Relaxed surfaces of Te4NiPd2 (P3m1)

Miller indices refer to the conventional cell with roughly a = 4.0 Å, c = 10.7 Å. A slab's termination, or an adsorbate's site, needn't be the most stable one. Unless it was free, the lattice is the bulk crystal's, which may come from another functional.

A (0001) slab (1 Ni, 2 Pd and 4 Te atoms), relaxed in RPBE with the first 4 atoms held:
7
Lattice="4.0478 0 0 -2.0239 3.5055 0 0 0 22.6348" pbc="T T F"
Te 0 2.337 5.829
Ni 0 0 7.044
Te 2.024 1.168 8.379
Pd 0 0 9.894
Te 0 2.337 11.518
Pd 0 0 13.011
Te 2.024 1.168 14.417

A (0001) slab (1 Ni, 2 Pd and 4 Te atoms), relaxed in RPBE with the first 4 atoms held:
7
Lattice="4.0478 0 0 -2.0239 3.5055 0 0 0 22.6348" pbc="T T F"
Te 2.024 1.168 5.8
Pd 0 0 7.196
Te 0 2.337 8.73
Pd 0 0 10.24
Te 2.024 1.168 11.84
Ni 0 0 13.142
Te 0 2.337 14.368

A (0001) slab with O added as an adsorbate (3 Ni, 1 O, 6 Pd and 12 Te atoms), relaxed in RPBE with the first 12 atoms held:
22
Lattice="0 7.0109 0 -6.0716 3.5055 0 0 0 22.6348" pbc="T T F"
Te -2.024 1.168 5.8
Te -4.048 4.674 5.8
Te 0 4.674 5.8
Pd 0 0 7.196
Pd -2.024 3.505 7.196
Pd -4.048 7.011 7.196
Te -4.048 2.337 8.73
Te 0 2.337 8.73
Te -2.024 5.842 8.73
Pd 0 0 10.24
Pd -2.024 3.505 10.24
Pd -4.048 7.011 10.24
Te -0.025 4.66 11.773
Te -4.049 4.613 11.873
Te -2.077 8.209 11.873
Ni -4.073 7.03 13.132
Ni -6.068 10.485 13.132
Ni -1.882 3.587 13.239
Te -5.987 5.787 14.364
Te -2.03 5.943 14.364
Te -4.583 9.039 14.698
O -2.915 2.991 14.798

A (0001) slab with O added as an adsorbate (3 Ni, 1 O, 6 Pd and 12 Te atoms), relaxed in RPBE with the first 12 atoms held:
22
Lattice="0 7.0109 0 -6.0716 3.5055 0 0 0 22.6348" pbc="T T F"
Te -4.048 2.337 5.829
Te 0 2.337 5.829
Te -2.024 5.842 5.829
Ni 0 0 7.044
Ni -2.024 3.505 7.044
Ni -4.048 7.011 7.044
Te -2.024 1.168 8.379
Te -4.048 4.674 8.379
Te 0 4.674 8.379
Pd 0 0 9.894
Pd -2.024 3.505 9.894
Pd -4.048 7.011 9.894
Te 0 2.342 11.287
Te -3.956 2.387 11.724
Te -2.115 5.893 11.724
Pd 0 0.137 12.974
Pd -1.913 3.565 13.109
Pd -4.159 7.07 13.109
Te 0 4.861 14.448
Te -1.69 1.412 14.649
Te -4.382 4.917 14.649
O 0 1.866 15.758

A (0001) slab with O added as an adsorbate (3 Ni, 1 O, 6 Pd and 12 Te atoms), relaxed in RPBE with the first 12 atoms held:
22
Lattice="0 7.0109 0 -6.0716 3.5055 0 0 0 22.6348" pbc="T T F"
Te -2.024 1.168 5.8
Te -4.048 4.674 5.8
Te 0 4.674 5.8
Pd 0 0 7.196
Pd -2.024 3.505 7.196
Pd -4.048 7.011 7.196
Te -4.048 2.337 8.73
Te 0 2.337 8.73
Te -2.024 5.842 8.73
Pd 0 0 10.24
Pd -2.024 3.505 10.24
Pd -4.048 7.011 10.24
Te -6.067 8.182 11.659
Te -4.049 4.776 12.046
Te -1.936 8.127 12.046
Ni -1.934 3.558 13.117
Ni -4.124 7.17 13.117
Ni -5.972 10.37 13.117
Te -3.938 2.4 14.371
Te -1.597 5.665 14.593
Te -6.012 6.301 14.593
O -0.356 4.468 15.745

A (0001) slab with O added as an adsorbate (3 Ni, 1 O, 6 Pd and 12 Te atoms), relaxed in RPBE with the first 12 atoms held:
22
Lattice="0 7.0109 0 -6.0716 3.5055 0 0 0 22.6348" pbc="T T F"
Te -2.024 1.168 5.8
Te -4.048 4.674 5.8
Te 0 4.674 5.8
Pd 0 0 7.196
Pd -2.024 3.505 7.196
Pd -4.048 7.011 7.196
Te -4.048 2.337 8.73
Te 0 2.337 8.73
Te -2.024 5.842 8.73
Pd 0 0 10.24
Pd -2.024 3.505 10.24
Pd -4.048 7.011 10.24
Te -0.016 4.683 11.735
Te -3.942 4.68 11.991
Te -1.976 8.085 11.991
Ni -4.141 7.065 13.021
Ni -1.911 3.456 13.155
Ni -5.972 10.444 13.155
Te -5.949 5.829 14.37
Te -3.975 9.248 14.37
Te -1.468 5.521 14.7
O -0.122 4.744 15.804

A (0001) slab (3 Ni, 6 Pd and 12 Te atoms), relaxed in RPBE with the first 12 atoms held:
21
Lattice="0 7.0109 0 -6.0716 3.5055 0 0 0 22.6348" pbc="T T F"
Te -2.024 1.168 5.8
Te -4.048 4.674 5.8
Te 0 4.674 5.8
Pd 0 0 7.196
Pd -2.024 3.505 7.196
Pd -4.048 7.011 7.196
Te -4.048 2.337 8.73
Te 0 2.337 8.73
Te -2.024 5.842 8.73
Pd 0 0 10.24
Pd -2.024 3.505 10.24
Pd -4.048 7.011 10.24
Te -4.054 4.672 11.83
Te -0.002 4.673 11.838
Te -2.028 8.175 11.83
Ni -2.034 3.5 13.127
Ni -4.054 7.005 13.129
Ni -0.008 7.009 13.129
Te -0.008 2.337 14.357
Te -2.028 5.835 14.357
Te -4.054 9.344 14.357

A (0001) slab with OH added as an adsorbate (1 H, 3 Ni, 1 O, 6 Pd and 12 Te atoms), relaxed in RPBE with the first 12 atoms held:
23
Lattice="0 7.0109 0 -6.0716 3.5055 0 0 0 22.6348" pbc="T T F"
Te -2.024 1.168 5.8
Te -4.048 4.674 5.8
Te 0 4.674 5.8
Pd 0 0 7.196
Pd -2.024 3.505 7.196
Pd -4.048 7.011 7.196
Te -4.048 2.337 8.73
Te 0 2.337 8.73
Te -2.024 5.842 8.73
Pd 0 0 10.24
Pd -2.024 3.505 10.24
Pd -4.048 7.011 10.24
Te -2.02 1.173 11.76
Te -0.029 4.61 11.917
Te -4.129 4.689 11.937
Ni -4.003 7.051 13.072
Ni -2.104 3.454 13.195
Ni -0.099 6.978 13.182
Te -2.124 5.827 14.367
Te -4.127 9.288 14.367
Te -0.232 2.222 14.532
O -1.163 1.875 16.36
H -0.569 1.301 16.879

A (0001) slab with OH added as an adsorbate (1 H, 3 Ni, 1 O, 6 Pd and 12 Te atoms), relaxed in RPBE with the first 12 atoms held:
23
Lattice="0 7.0109 0 -6.0716 3.5055 0 0 0 22.6348" pbc="T T F"
Te -4.048 2.337 5.829
Te 0 2.337 5.829
Te -2.024 5.842 5.829
Ni 0 0 7.044
Ni -2.024 3.505 7.044
Ni -4.048 7.011 7.044
Te -2.024 1.168 8.379
Te -4.048 4.674 8.379
Te 0 4.674 8.379
Pd 0 0 9.894
Pd -2.024 3.505 9.894
Pd -4.048 7.011 9.894
Te -2.005 5.828 11.406
Te -0.087 2.398 11.603
Te -4.143 9.392 11.627
Pd -4.085 7.022 12.918
Pd -2.135 3.606 13.094
Pd -0.151 7.054 13.073
Te -4.208 4.791 14.41
Te -2.21 8.235 14.41
Te -0.206 4.795 14.6
O -1.335 5.263 16.28
H -0.791 5.861 16.826
